Relaxed structures from a DFT study of one triplet O2 molecule in organosilicate glass (SiCOH) with two methyl groups to three Si (modelled as Si27C18O45H54)

They can include metastable forms, forms that only their symmetry keeps from distorting, and reference structures, such as a clean host or a free molecule. Many lattices were held, and may come from another functional. Learned potentials proposed many of the starting structures, and made any amorphous part.

A cell of the film with one added O2 (18 C, 54 H, 47 O and 27 Si atoms, net moment 2 μB), relaxed in r2SCAN+rVV10:
146
Lattice="12.2926 -0.1886 -0.4651 -0.1906 12.2777 -0.1508 -0.4662 -0.141 12.1896" pbc="T T T"
O 9.999 8.114 -0.479
O 11.015 10.548 -0.531
Si 8.837 2.227 -0.313
Si 6.318 10.065 -0.277
C 3.216 6.941 -0.174
O 10.327 2.767 0.043
O 5.231 8.907 -0.005
Si 2.187 11.226 -0.049
H 2.196 6.684 0.127
Si 4.981 0.464 0.154
O 0.632 3.15 0.177
H 3.891 6.22 0.302
Si 3.67 8.639 0.345
O 11.884 0.665 0.398
H 8.972 -0.076 0.568
Si 11.769 2.272 0.609
O 5.286 3.613 0.643
H 11.239 5.599 0.618
Si 11.795 11.384 0.601
O 3.538 -0.065 0.668
H 9.525 5.189 0.705
O 7.829 2.804 0.837
O 7.252 10.225 1.037
Si 9.879 7.583 1.052
O 1.055 11.092 1.099
C 10.305 5.811 1.151
O 5.799 1.156 1.379
Si 6.352 2.7 1.475
O 8.354 7.867 1.575
O 3.392 8.888 1.916
O 10.884 8.484 1.995
O 11.15 11.124 2.061
H 10.423 5.495 2.19
Si 7.755 9.238 2.218
C 11.99 2.708 2.381
H 12.002 3.791 2.532
H 2.6 0.366 2.902
Si 10.597 9.832 2.885
H 7.481 0.252 3.021
H 11.178 2.289 2.985
O 6.421 3.174 3.004
H 1.798 6.404 3.046
O 8.973 9.955 3.026
H 3.447 3.427 3.073
H 0.641 2.489 3.222
H 0.727 7.814 3.157
O 6.523 8.948 3.195
Si 3.095 8.439 3.445
C 1.622 7.347 3.577
H 8.86 4.441 3.657
H 3.945 5.025 3.656
C 3.859 3.968 3.933
H 1.291 0.022 4.047
C 2.351 0.283 3.962
O 4.393 7.61 3.98
C 7.668 0.35 4.094
H 8.231 1.276 4.259
O 2.875 9.796 4.311
O 4.811 11.599 4.337
H 8.103 11.787 4.252
H 2.505 1.259 4.435
Si 5.52 3.306 4.369
O 6.83 6.655 4.401
Si 5.926 8 4.373
H 9.749 5.699 4.542
C 11.41 9.768 4.525
C 9.028 4.881 4.646
H 1.421 7.102 4.627
Si 3.232 11.343 4.671
H 3.145 3.888 4.757
H 0.205 9.868 4.883
Si 6.109 0.371 5.063
O 5.407 1.846 5.067
H 11.051 8.917 5.111
H 11.197 10.68 5.092
H 9.479 4.116 5.286
Si 7.434 5.479 5.344
O 6.336 4.277 5.383
H 5.302 9.765 5.906
C 5.927 8.873 5.975
H 6.931 9.189 6.265
O 3.019 11.539 6.268
O 6.469 -0.025 6.599
H 4.07 4.778 6.673
O 7.659 6.059 6.841
H 5.535 8.241 6.776
H 8.723 1.715 6.879
O 11.049 6.5 6.946
O 10.382 7.525 7.019
H 11.682 0.276 7.403
H 3.489 3.279 7.432
C 3.828 4.303 7.626
H 9.42 3.136 7.673
H 3.158 8.793 7.757
H 1.492 9.381 7.788
C 8.987 2.145 7.85
Si 3.11 11.232 7.852
Si 6.153 11.829 7.994
H 3 4.859 8.078
C 11.689 11.883 8.095
C 2.491 9.534 8.212
H -0.483 11.06 8.156
H 9.762 1.516 8.298
O 6.462 3.314 8.308
O 7.191 10.626 8.302
O 4.652 11.359 8.348
Si 7.383 6.407 8.404
O 7.311 8.016 8.569
H 10.803 11.868 8.739
O 2.429 0.109 8.752
Si 5.276 4.332 8.755
O 5.914 5.829 8.815
Si 7.503 2.245 8.939
O 6.761 0.805 9.072
H 0.863 4.787 9.112
H 8.975 4.7 9.222
H 11.569 4.231 9.339
H 2.445 9.336 9.288
Si 7.595 9.421 9.291
H 9.636 6.332 9.372
C 8.726 5.734 9.467
H 11.552 7.485 9.458
Si 1.088 0.321 9.639
O 9.175 9.54 9.617
H -0.053 9.302 9.798
O 0.968 1.877 10.066
C 0.325 4.62 10.05
O 4.811 3.92 10.251
O 7.913 2.715 10.445
H 8.426 5.757 10.518
C -0.531 8.593 10.477
H 0.359 5.544 10.633
O 6.741 9.509 10.651
Si 10.235 9.093 10.764
O 1.025 11.687 10.826
H 2.836 6.666 10.933
Si 1.014 3.203 11.001
H 9.125 -0.095 11.103
O 4.3 1.478 11.215
H 0.198 8.352 11.257
H 7.389 -0.066 11.389
Si 4.105 3.094 11.417
O 2.546 3.472 11.473
O 5.13 11.341 11.596
C 8.349 0.261 11.787
O 2.33 9.64 11.755

A cell of the film (18 C, 54 H, 45 O and 27 Si atoms), relaxed in r2SCAN+rVV10:
144
Lattice="12.2926 -0.1886 -0.4651 -0.1906 12.2777 -0.1508 -0.4662 -0.141 12.1896" pbc="T T T"
O 9.954 8.084 -0.413
Si 6.285 10.07 -0.171
O 11.002 10.498 -0.247
O 10.481 2.597 -0.112
Si 2.236 11.378 -0.108
Si 5.078 0.512 0.135
O 0.79 2.366 0.17
H 9.013 5.232 0.247
Si 3.581 8.628 0.181
H 8.782 12.075 0.242
O 5.143 9.056 0.336
H 10.77 5.305 0.374
O 3.611 0.044 0.626
Si 11.801 2.086 0.699
O 5.522 3.647 0.656
O 8.011 2.699 0.787
C 9.838 5.593 0.87
Si 11.846 11.256 0.897
Si 9.707 7.403 1.044
O 1.126 11.301 1.049
O 11.596 0.524 1.1
O 7.306 10.266 1.074
O 5.912 1.156 1.374
Si 6.547 2.666 1.462
O 8.219 7.831 1.572
O 2.943 8.331 1.635
H 9.781 5.068 1.826
O 10.788 8.042 2.111
C 12.089 3.07 2.226
Si 7.789 9.25 2.245
O 11.576 10.586 2.339
H 0.006 4.31 2.472
H 2.605 0.561 2.944
H 11.218 3.03 2.889
H 7.564 0.12 3.034
O 6.656 3.109 3
Si 10.679 9.412 3.013
O 9.111 9.867 2.959
H 3.588 3.287 3.069
H 0.654 2.848 3.236
Si 3.01 8.32 3.259
O 6.627 9.063 3.328
H 4.165 4.92 3.447
H 0.681 7.522 3.497
H 1.861 6.211 3.597
O 4.429 7.657 3.701
C 4.05 3.906 3.846
O 2.896 9.842 3.817
H 9.033 4.495 3.856
C 1.66 7.246 3.895
C 2.383 0.356 3.995
H 1.318 0.116 4.085
C 7.734 0.177 4.112
H 8.352 1.059 4.313
Si 5.697 3.243 4.329
Si 5.882 8.016 4.327
O 4.82 11.575 4.285
H 8.114 11.572 4.259
O 6.77 6.655 4.365
H 9.726 5.976 4.541
Si 3.232 11.273 4.508
H 2.583 1.262 4.578
H 3.366 3.948 4.699
C 11.24 9.182 4.746
C 9.115 5.096 4.768
Si 6.16 0.274 5.048
O 5.563 1.796 5.047
H 1.615 7.269 4.989
H 10.756 8.325 5.223
H 0.032 9.229 5.257
H 10.992 10.077 5.327
O 6.471 4.23 5.357
Si 7.428 5.545 5.353
H 9.644 4.496 5.516
C 5.694 8.737 6.001
H 5.037 9.609 5.973
O 2.965 11.156 6.108
H 6.656 9.052 6.413
O 6.453 -0.156 6.59
H 8.304 2.277 6.629
H 4.348 5.162 6.719
H 5.266 8.004 6.693
O 7.459 6.141 6.854
H 3.445 3.818 7.446
H 11.57 0.625 7.534
H 9.225 1.156 7.645
C 8.738 2.135 7.625
C 3.952 4.766 7.658
Si 2.999 11.103 7.722
H 9.507 2.9 7.772
H 3.086 8.671 7.923
H 1.411 9.241 7.868
H 3.207 5.471 8.044
H 11.348 11.254 8.032
Si 6.032 11.813 8.001
C 2.405 9.452 8.279
O 4.509 11.361 8.27
O 2.245 0.029 8.434
C 11.733 0.025 8.435
O 6.358 3.399 8.42
Si 7.493 6.464 8.441
H 9.876 5.936 8.518
O 7.044 10.641 8.466
O 7.478 8.073 8.606
Si 7.399 2.252 8.887
Si 5.292 4.522 8.893
O 6.586 0.85 9.018
O 6.124 5.904 9.132
H 10.991 0.326 9.183
C 9.023 5.754 9.181
H 8.939 4.676 9.34
H 11.363 7.767 9.304
H 2.346 9.385 9.368
Si 7.524 9.448 9.431
Si 1.147 0.457 9.543
H 0.74 5.005 9.823
O 1.384 2.019 9.94
H 11.517 4.084 9.923
O 9.053 9.729 9.883
C 11.638 8.544 10.023
H -0.148 9.539 9.952
H 9.244 6.209 10.15
O 4.635 4.064 10.302
O 7.992 2.649 10.361
H 3.624 7.184 10.375
C 0.25 4.527 10.677
O 6.568 9.327 10.73
O 1.142 11.823 10.725
H 1.96 6.875 10.908
Si 10.159 9.154 10.925
H 9.199 -0.189 10.966
H 7.452 -0.12 11.17
O 4.451 1.55 11.211
Si 1.155 3.016 11.209
H 0.068 8.305 11.191
C 2.984 7.04 11.253
Si 4.182 3.14 11.521
H 0.195 5.26 11.489
C 8.401 0.166 11.624
O 5.191 11.362 11.584
O 2.328 9.766 11.732
Si 8.485 1.982 11.768
O 2.617 3.391 11.83
H 3.321 6.133 11.763

A cell of the film (18 C, 54 H, 45 O and 27 Si atoms), relaxed in r2SCAN+rVV10:
144
Lattice="12.2926 -0.1886 -0.4651 -0.1906 12.2777 -0.1508 -0.4662 -0.141 12.1896" pbc="T T T"
C 3.087 7.042 -0.198
O 5.151 8.954 -0.158
O 11.082 10.446 -0.241
O 10.498 2.571 -0.024
Si 2.164 11.352 -0.028
Si 5.026 0.531 0.058
H 8.973 5.223 0.072
H 3.779 6.305 0.224
H 2.085 6.805 0.171
O 0.826 2.432 0.341
H 10.715 5.277 0.338
Si 3.612 8.727 0.298
H 8.77 12.079 0.305
O 3.563 0.063 0.566
O 5.496 3.661 0.625
Si 11.803 2.059 0.808
O 7.988 2.699 0.775
C 9.751 5.574 0.759
Si 9.621 7.384 0.937
O 7.132 10.243 0.987
Si 11.848 11.203 0.957
O 11.621 0.477 1.135
O 1.153 11.232 1.222
O 5.875 1.156 1.299
Si 6.512 2.664 1.422
O 8.112 7.816 1.398
H 9.614 5.046 1.706
O 3.463 8.971 1.887
O 10.657 7.999 2.06
Si 7.649 9.202 2.114
C 11.995 2.995 2.38
O 11.465 10.528 2.373
H -0.164 4.255 2.664
H 7.428 0.09 2.947
H 1.892 6.434 2.862
H 0.75 7.789 2.903
O 8.957 9.823 2.854
H 2.561 0.49 3.037
H 11.115 2.87 3.019
O 6.611 3.103 2.961
Si 10.518 9.355 2.978
H 3.562 3.403 3.068
O 6.48 8.956 3.179
H 0.578 2.822 3.395
C 1.629 7.358 3.39
Si 3.073 8.496 3.39
H 4.179 5.013 3.489
H 9.028 4.501 3.805
C 4.047 3.99 3.857
C 7.647 0.165 4.016
O 4.341 7.673 4.001
C 2.328 0.363 4.097
H 1.262 0.13 4.191
H 8.289 1.039 4.173
H 8.022 11.556 4.157
Si 5.678 3.265 4.303
O 2.777 9.829 4.269
O 6.751 6.633 4.366
H 1.35 7.078 4.411
Si 5.891 8.012 4.365
O 4.759 11.568 4.381
H 9.728 5.983 4.477
H 2.523 1.31 4.613
H 3.373 4.026 4.719
C 9.127 5.101 4.716
C 10.997 9.078 4.728
Si 3.177 11.34 4.723
Si 6.125 0.305 5.026
O 5.5 1.812 4.997
H 10.412 8.279 5.193
O 6.508 4.201 5.338
Si 7.446 5.529 5.337
H -0.233 9.014 5.269
H 10.828 9.996 5.302
H 9.675 4.501 5.45
C 5.958 8.86 5.983
H 5.332 9.753 5.952
H 6.972 9.167 6.248
O 2.983 11.444 6.332
O 6.516 -0.045 6.565
H 8.382 2.248 6.636
H 4.5 5.248 6.707
O 7.495 6.123 6.84
H 5.592 8.21 6.783
H 11.921 0.451 7.304
H 3.549 3.921 7.401
C 8.828 2.212 7.635
C 4.076 4.853 7.634
H 9.409 1.287 7.711
H 9.52 3.055 7.728
H 3.219 8.68 7.735
H 11.772 11.05 7.717
Si 3.178 11.117 7.904
H 3.341 5.574 8.009
H 1.564 9.265 7.958
Si 6.21 11.827 7.964
C 2.603 9.408 8.276
O 7.314 10.687 8.294
O 4.743 11.264 8.31
H 9.969 5.886 8.418
Si 7.593 6.473 8.422
O 6.408 3.394 8.468
O 7.609 8.087 8.565
C -0.321 0.007 8.66
H 11.063 -0.022 8.786
O 2.536 -0.04 8.887
Si 7.492 2.275 8.904
Si 5.372 4.562 8.905
O 6.733 0.842 9.025
C 9.137 5.753 9.119
O 6.249 5.916 9.164
H 9.03 4.685 9.322
H 11.432 7.711 9.298
H 2.665 9.189 9.346
Si 7.71 9.504 9.315
Si 1.178 0.37 9.664
O 9.238 9.746 9.79
H 11.443 3.964 9.896
H 0.646 4.962 9.852
C 11.739 8.455 10.04
H 0.007 9.431 9.996
O 1.258 1.946 10.05
H 9.408 6.234 10.062
O 4.639 4.128 10.287
O 8.088 2.654 10.38
O 6.725 9.511 10.588
C 0.147 4.466 10.691
H 2.625 6.774 10.904
Si 10.259 9.127 10.893
O 0.889 11.788 10.895
H 9.219 -0.222 11.036
H 7.467 -0.123 11.211
O 4.403 1.592 11.156
H 0.132 8.158 11.205
Si 1.103 3.007 11.275
Si 4.157 3.182 11.481
H 0.012 5.207 11.485
O 5.121 11.388 11.472
C 8.414 0.154 11.674
O 9.484 7.941 11.693
Si 8.512 1.973 11.802
O 2.592 3.44 11.779
O 2.261 9.751 11.759
Si 5.8 9.954 11.814

A cell of the film with one added O2 (18 C, 54 H, 47 O and 27 Si atoms, net moment 2 μB), relaxed in r2SCAN+rVV10:
146
Lattice="12.0639 -0.3809 0.3076 -0.384 12.4813 -0.1706 0.303 -0.1637 11.7878" pbc="T T T"
O 5.526 8.215 0.216
H 4.956 11.112 0.19
Si 6.741 0.677 0.305
O 5.47 1.678 0.259
Si 3.955 2.252 0.284
H 10.909 2.489 0.279
C 11.883 2.981 0.338
H 6.687 10.73 0.264
H 0.487 2.7 0.592
O 8.881 8.982 0.622
C 5.919 11.435 0.6
O 11.625 11.806 0.642
Si 7.504 5.082 0.653
O 2.941 1.095 0.816
O 2.274 8.032 0.815
O 0.249 9.697 0.884
O 1.222 5.61 0.972
Si 11.779 4.641 1.124
O 8.073 6.512 1.13
O 8.413 3.844 1.216
O 6.035 4.903 1.304
O 7.81 1.234 1.398
O 3.871 3.426 1.404
Si 0.057 11.18 1.507
O 3.729 6.045 1.605
Si 2.243 6.654 1.651
H 5.867 11.34 1.689
Si 8.556 7.907 1.807
Si 4.596 4.741 1.977
O 1.486 11.687 2.083
Si 8.341 2.529 2.162
H 10.885 7.356 2.323
Si 2.607 0.654 2.354
O 11.103 4.59 2.608
O 7.315 8.576 2.649
O 9.846 2.272 2.736
C 9.996 7.621 2.898
O 1.562 1.723 3.009
O 11.037 10.792 3
H 4.862 1.318 3.103
H 4.243 12.044 3.084
O 1.796 6.911 3.179
C 4.141 0.537 3.371
O 7.391 2.811 3.455
H 10.23 8.527 3.457
Si 10.573 3.449 3.618
O 4.719 4.591 3.592
H 9.804 6.814 3.611
O 5.747 6.947 3.998
H 8.947 0.05 4.107
Si 6.647 8.294 4.086
H 8.293 10.802 4.173
H 3.911 0.672 4.431
Si 0.706 1.944 4.379
O 3.02 8.945 4.374
O 11.787 2.839 4.468
Si 1.865 7.803 4.511
O 5.634 9.498 4.507
Si 10.649 11.371 4.476
O 9.421 4.04 4.616
C 8.84 11.67 4.553
Si 5.51 5.501 4.673
O 0.426 8.471 4.749
Si 7.867 3.55 4.837
O 11.871 0.244 4.966
O 6.936 4.857 5.057
O 7.815 8.103 5.173
Si 4.239 9.421 5.355
H 2.482 3.123 5.588
O 11.11 10.282 5.583
H 2.933 11.46 5.644
H 8.517 11.843 5.584
C 1.788 2.308 5.823
O 2.268 6.867 5.788
O 4.627 5.65 6.019
H 4.64 11.777 5.999
H 2.373 1.435 6.13
Si 11.533 8.828 6.146
C 3.831 11.052 6.117
H 6.686 1.914 6.183
H 8.433 1.669 6.343
C 7.65 2.429 6.275
O 10.201 7.911 6.318
O 4.386 8.255 6.51
Si 8.607 8.063 6.588
H 1.181 2.619 6.68
Si 3.652 6.792 6.661
H 7.628 3.001 7.207
H 8.332 5.713 7.211
H 3.629 10.933 7.186
O 8.351 9.505 7.299
H 1.2 10.14 7.277
C 0.385 9.42 7.422
C 8.041 6.674 7.644
H 6.951 6.673 7.764
H 0.827 8.48 7.765
H 5.799 11.218 8.077
H 12.017 6.032 8.287
C 3.342 6.37 8.416
H 0.241 -0.027 8.525
H 9.125 2.386 8.515
H 2.929 5.359 8.491
H 11.81 9.419 8.531
H 5.582 9.512 8.5
H 10.767 1.737 8.622
H 8.499 6.76 8.633
Si 7.927 10.214 8.688
O 8.7 11.655 8.717
C 6.106 10.434 8.775
H 2.643 7.061 8.898
H 10.89 4.853 8.956
H 0.551 5.106 9.012
H 4.279 6.388 8.982
C 9.85 1.929 9.189
C 11.793 5.434 9.175
H 1.27 12.094 9.362
C 0.676 0.099 9.523
H 0.841 1.169 9.693
H 3.71 1.87 9.684
H 2.075 10.171 9.733
H 5.782 10.732 9.775
O 8.423 9.29 9.941
Si 9.212 0.392 9.966
H 10.084 2.655 9.975
H 4.517 3.409 10.029
H 8.698 4.904 10.154
H 7.039 5.509 10.18
H 7.352 3.768 10.347
C 3.778 2.692 10.404
H 2.808 3.197 10.444
O 10.243 7.434 10.424
H 3.543 9.415 10.359
O 7.745 0.624 10.626
C 7.715 4.768 10.614
Si 11.532 6.468 10.676
O 0.762 7.78 10.685
C 2.611 9.912 10.65
O 10.855 9.982 10.682
H 0.514 3.296 10.8
O 5.552 7.644 10.883
Si 9.677 8.884 10.877
Si 11.233 11.545 10.968
O 10.234 -0.075 11.153
H 2.866 10.836 11.18
Si 1.595 8.768 11.674
O 11.239 5.517 11.972

A cell of the film with one added O2 (18 C, 54 H, 47 O and 27 Si atoms, net moment 2 μB), relaxed in r2SCAN+rVV10:
146
Lattice="12.0639 -0.3809 0.3076 -0.384 12.4813 -0.1706 0.303 -0.1637 11.7878" pbc="T T T"
Si 3.94 2.362 0.293
C 11.819 2.955 0.3
H 6.623 10.812 0.263
C 5.771 11.495 0.353
H 0.394 2.653 0.566
Si 7.452 5.143 0.71
O 8.912 9.018 0.685
O 11.594 11.824 0.684
O 2.951 1.169 0.793
O 2.229 7.96 0.854
O 0.276 9.71 0.857
O 1.166 5.545 1.009
O 8.336 3.832 1.138
Si 11.717 4.603 1.108
O 8.17 6.524 1.118
O 7.626 1.26 1.325
H 5.418 11.431 1.387
Si 0.094 11.181 1.503
O 4.088 3.342 1.582
O 6.088 5.06 1.57
O 3.674 5.947 1.623
Si 2.199 6.58 1.684
Si 8.615 7.906 1.845
O 1.54 11.7 2.022
Si 8.223 2.526 2.094
Si 4.625 4.752 2.129
Si 2.638 0.676 2.322
H 10.95 7.364 2.317
O 11.004 4.534 2.572
O 9.723 2.226 2.666
O 7.359 8.513 2.709
C 10.07 7.614 2.914
H 4.96 1.219 2.993
O 1.577 1.716 2.997
O 11.126 10.752 3.04
O 1.781 6.832 3.221
H 4.183 12.001 3.165
C 4.173 0.541 3.339
O 7.29 2.837 3.395
H 10.313 8.509 3.486
Si 10.481 3.373 3.566
H 9.894 6.791 3.612
O 4.641 4.659 3.751
H 9.029 0.043 4.113
H 8.372 10.789 4.107
O 5.848 6.917 4.165
Si 6.746 8.263 4.177
O 3.166 8.823 4.313
H 3.963 0.813 4.378
Si 0.705 1.935 4.357
O 11.703 2.746 4.386
Si 1.943 7.765 4.518
Si 10.713 11.336 4.505
C 8.904 11.643 4.538
O 9.354 3.952 4.598
O 5.742 9.473 4.605
Si 7.806 3.446 4.826
Si 5.519 5.487 4.83
O 0.564 8.546 4.753
O 11.955 0.195 5.003
O 6.891 4.729 5.194
O 7.956 8.107 5.223
Si 4.293 9.392 5.355
H 2.408 3.264 5.518
H 2.87 11.376 5.525
O 11.131 10.249 5.628
H 8.546 11.777 5.563
C 1.766 2.417 5.782
O 2.305 6.856 5.827
H 4.557 11.803 5.857
H 6.746 1.581 5.972
C 3.79 11.04 6.015
H 2.405 1.591 6.112
H 8.494 1.524 6.224
C 7.633 2.194 6.164
O 4.666 5.678 6.19
Si 11.633 8.813 6.169
O 10.358 7.811 6.314
H 1.143 2.716 6.632
Si 8.773 7.991 6.62
O 4.379 8.291 6.576
Si 3.655 6.829 6.755
H 7.495 2.679 7.135
H 3.599 10.969 7.09
H 8.493 5.632 7.201
H 1.245 10.171 7.339
O 8.6 9.416 7.38
C 0.456 9.419 7.459
C 8.185 6.585 7.641
H 5.994 10.956 7.626
H 7.093 6.57 7.736
H 0.924 8.49 7.797
H 9.25 2.316 8.333
H 11.926 6.088 8.267
O 4.987 1.058 8.441
C 3.298 6.471 8.515
H 5.702 9.431 8.47
C 6.214 10.396 8.54
H 0.33 -0.052 8.562
H 10.897 1.746 8.638
H 2.934 5.445 8.629
H 8.619 6.663 8.642
H 11.851 9.383 8.561
Si 8.031 10.193 8.674
O 8.782 11.645 8.695
H 10.825 4.893 8.948
H 2.55 7.146 8.94
H 0.496 5.146 8.952
C 9.922 1.93 9.101
H 4.215 6.562 9.11
O 4.384 0.302 9.192
C 11.732 5.473 9.151
H 5.799 10.954 9.381
H 1.316 12.056 9.455
C 0.734 0.083 9.572
H 0.915 1.152 9.732
H 2.193 10.086 9.73
Si 9.266 0.414 9.909
H 3.038 2.47 9.939
H 10.052 2.709 9.861
O 8.402 9.341 10.019
H 4.362 3.635 10.096
H 8.388 4.912 10.137
H 6.829 5.718 10.34
H 6.941 3.942 10.44
H 3.623 9.314 10.425
O 7.785 0.681 10.517
O 10.227 7.467 10.46
C 3.562 3.123 10.642
C 7.445 4.884 10.691
Si 11.505 6.479 10.676
O 0.754 7.766 10.687
C 2.688 9.828 10.671
O 10.851 10.01 10.703
H 0.486 3.274 10.777
Si 9.673 8.918 10.928
H 2.857 3.881 11
Si 11.24 11.569 10.991
O 10.257 -0.024 11.134
H 2.937 10.755 11.2
H 5.274 10.964 11.494
O 5.703 1.584 11.737
Si 1.61 8.726 11.682
Si 6.96 0.571 11.914
H 11.141 2.321 11.994
O 11.219 5.505 11.954

A cell of the film with one added O2 (18 C, 54 H, 47 O and 27 Si atoms, net moment 2 μB), relaxed in r2SCAN+rVV10:
146
Lattice="12.0639 -0.3809 0.3076 -0.384 12.4813 -0.1706 0.303 -0.1637 11.7878" pbc="T T T"
H 4.904 11.098 0.122
O 5.446 1.67 0.21
Si 6.705 0.651 0.293
Si 3.947 2.276 0.315
H 10.91 2.473 0.264
C 11.885 2.964 0.301
H 6.625 10.702 0.281
H 0.499 2.686 0.548
O 8.886 8.966 0.631
C 5.847 11.415 0.576
Si 7.469 5.075 0.651
O 11.643 11.814 0.66
O 2.927 1.123 0.845
O 2.271 7.998 0.826
O 0.283 9.704 0.883
O 1.241 5.571 0.965
O 8.369 3.787 1.116
Si 11.792 4.626 1.081
O 8.143 6.469 1.091
O 7.757 1.193 1.411
O 6.062 4.95 1.434
O 3.928 3.414 1.473
Si 0.08 11.179 1.516
O 3.725 6.031 1.684
Si 2.233 6.627 1.672
H 5.74 11.33 1.662
Si 8.586 7.862 1.798
Si 8.299 2.517 2.121
Si 4.61 4.742 2.066
O 1.499 11.698 2.108
H 10.924 7.345 2.309
Si 2.592 0.679 2.382
O 11.084 4.585 2.549
O 7.323 8.474 2.646
O 9.804 2.278 2.707
C 10.032 7.599 2.886
O 1.52 1.73 3.024
O 11.053 10.765 3.001
H 4.842 1.372 3.119
O 1.737 6.889 3.187
H 4.225 12.104 3.158
C 4.122 0.599 3.411
O 7.351 2.849 3.405
H 10.257 8.51 3.444
Si 10.535 3.468 3.571
H 9.853 6.791 3.601
O 4.698 4.57 3.68
H 8.892 -0.04 4.026
O 5.857 6.851 4.109
Si 6.708 8.228 4.113
H 8.299 10.7 4.055
O 3.075 8.879 4.328
Si 0.633 1.953 4.373
O 11.734 2.861 4.445
H 3.888 0.771 4.465
O 9.379 4.095 4.543
Si 1.871 7.794 4.507
O 5.679 9.425 4.511
Si 10.613 11.355 4.455
C 8.792 11.583 4.473
Si 7.877 3.483 4.822
Si 5.512 5.429 4.784
O 0.472 8.538 4.753
O 11.769 0.269 4.933
O 6.869 4.681 5.233
O 7.911 8.119 5.173
Si 4.267 9.384 5.328
H 8.416 11.729 5.49
H 2.4 3.097 5.63
O 11.099 10.308 5.593
H 2.951 11.427 5.569
C 1.687 2.292 5.843
O 2.253 6.869 5.8
H 4.662 11.76 5.872
H 7.118 1.456 5.951
C 3.86 11.037 6.036
C 7.891 2.205 6.145
O 4.599 5.642 6.099
H 2.249 1.406 6.155
H 8.852 1.686 6.204
Si 11.572 8.87 6.159
O 10.272 7.913 6.355
O 4.374 8.256 6.522
Si 8.674 8.071 6.603
H 1.066 2.606 6.69
Si 3.624 6.805 6.696
H 7.677 2.659 7.117
H 3.685 10.96 7.113
H 8.383 5.718 7.205
O 4.826 2.885 7.276
O 8.418 9.512 7.313
H 1.23 10.224 7.282
O 4.812 1.664 7.377
C 0.432 9.487 7.428
C 8.086 6.677 7.641
H 6.995 6.673 7.743
H 0.894 8.554 7.765
H 5.871 11.236 7.979
H 12.009 6.089 8.241
H 0.242 -0.003 8.547
C 3.306 6.434 8.462
H 5.622 9.549 8.456
H 11.851 9.468 8.541
H 9.097 2.418 8.568
H 2.946 5.407 8.578
H 8.528 6.755 8.638
H 10.76 1.827 8.699
Si 7.968 10.237 8.686
C 6.147 10.475 8.715
O 8.752 11.674 8.727
H 10.887 4.906 8.913
H 0.552 5.145 8.939
H 2.571 7.107 8.912
H 4.239 6.522 9.032
C 11.797 5.479 9.125
C 9.824 1.975 9.248
H 1.269 12.063 9.366
C 0.69 0.099 9.542
H 0.887 1.161 9.724
H 2.167 10.134 9.731
H 5.796 10.814 9.692
H 3.486 1.996 9.769
Si 9.224 0.403 9.99
O 8.429 9.314 9.955
H 10.014 2.694 10.053
H 4.486 3.431 10.052
H 8.493 4.913 10.098
H 7.109 3.838 10.349
H 6.873 5.599 10.255
O 10.258 7.453 10.416
H 3.618 9.41 10.432
C 3.709 2.793 10.485
O 7.743 0.59 10.632
H 2.809 3.401 10.62
C 7.538 4.81 10.621
Si 11.551 6.488 10.645
O 0.78 7.798 10.67
C 2.667 9.896 10.675
O 10.858 9.996 10.707
H 0.497 3.27 10.754
Si 9.683 8.895 10.887
Si 11.243 11.558 10.99
O 10.25 -0.053 11.178
H 2.886 10.833 11.198
Si 1.622 8.759 11.679
O 11.275 5.511 11.923
